Relaxed structures from a DFT study of the recoil ejection of CH3 from the surface of Si(111), with one CH3 on each top Si atom

They can include metastable forms, forms that only their symmetry keeps from distorting, and reference structures, such as a clean host or a free molecule. Many lattices were held, and may come from another functional. Learned potentials proposed many of the starting structures, and made any amorphous part.

A slab (9 C, 36 H and 54 Si atoms), relaxed in r2SCAN with the first 27 atoms held:
99
Lattice="11.531 0 0 -5.7655 9.9861 0 0 0 24.9" pbc="T T F"
H 1.919 1.111 2
H 5.762 1.111 2
H 9.606 1.111 2
H -0.003 4.44 2
H 3.841 4.44 2
H 7.684 4.44 2
H -1.925 7.769 2
H 1.919 7.769 2
H 5.762 7.769 2
Si 1.922 1.11 3.495
Si 5.766 1.11 3.495
Si 9.609 1.11 3.495
Si 0 4.438 3.495
Si 3.844 4.438 3.495
Si 7.687 4.438 3.495
Si -1.922 7.767 3.495
Si 1.922 7.767 3.495
Si 5.766 7.767 3.495
Si 0 0 4.28
Si 3.844 0 4.28
Si 7.687 0 4.28
Si -1.922 3.329 4.28
Si 1.922 3.329 4.28
Si 5.766 3.329 4.28
Si -3.844 6.657 4.28
Si 0 6.657 4.28
Si 3.844 6.657 4.28
Si -0.002 0.001 6.63
Si 3.842 0.001 6.629
Si 7.685 0.001 6.629
Si 1.92 3.33 6.629
Si 5.764 3.33 6.629
Si 9.607 3.33 6.629
Si -0.002 6.659 6.629
Si 3.842 6.658 6.629
Si 7.686 6.658 6.629
Si -0.002 2.22 7.414
Si 3.842 2.22 7.414
Si 7.686 2.22 7.414
Si -1.924 5.549 7.414
Si 1.92 5.549 7.414
Si 5.764 5.549 7.414
Si -3.845 8.878 7.414
Si -0.002 8.878 7.414
Si 3.842 8.878 7.414
Si -0.003 2.22 9.764
Si 3.84 2.22 9.764
Si 7.685 2.22 9.764
Si -1.925 5.548 9.764
Si 1.919 5.548 9.764
Si 5.762 5.549 9.764
Si -3.847 8.878 9.764
Si -0.003 8.878 9.764
Si 3.84 8.877 9.764
Si 1.919 1.11 10.555
Si 5.763 1.11 10.555
Si 9.606 1.11 10.555
Si -0.003 4.439 10.555
Si 3.841 4.439 10.554
Si 7.685 4.439 10.554
Si -1.925 7.768 10.554
Si 1.919 7.768 10.555
Si 5.763 7.768 10.555
C 1.918 1.113 12.459
C 5.762 1.113 12.459
C 9.606 1.113 12.459
C -0.004 4.443 12.459
C 3.84 4.442 12.459
C 7.684 4.443 12.459
C -1.926 7.771 12.459
C 1.918 7.771 12.459
C 5.762 7.771 12.459
H 10.012 2.05 12.85
H 0.402 5.379 12.85
H 4.247 5.379 12.849
H 8.091 5.379 12.849
H 6.169 8.707 12.85
H 2.524 0.293 12.854
H 6.368 0.294 12.854
H 10.211 0.294 12.854
H 0.904 0.999 12.851
H 4.749 0.999 12.851
H 8.592 1 12.851
H 2.325 2.049 12.85
H 6.169 2.049 12.85
H 0.601 3.623 12.855
H 4.446 3.623 12.854
H 8.29 3.624 12.854
H -1.018 4.329 12.851
H 2.827 4.328 12.851
H 6.67 4.329 12.851
H -1.321 6.951 12.854
H 2.523 6.952 12.855
H 6.368 6.951 12.854
H -2.94 7.657 12.85
H 0.904 7.657 12.851
H 4.748 7.657 12.851
H -1.519 8.707 12.85
H 2.325 8.707 12.85
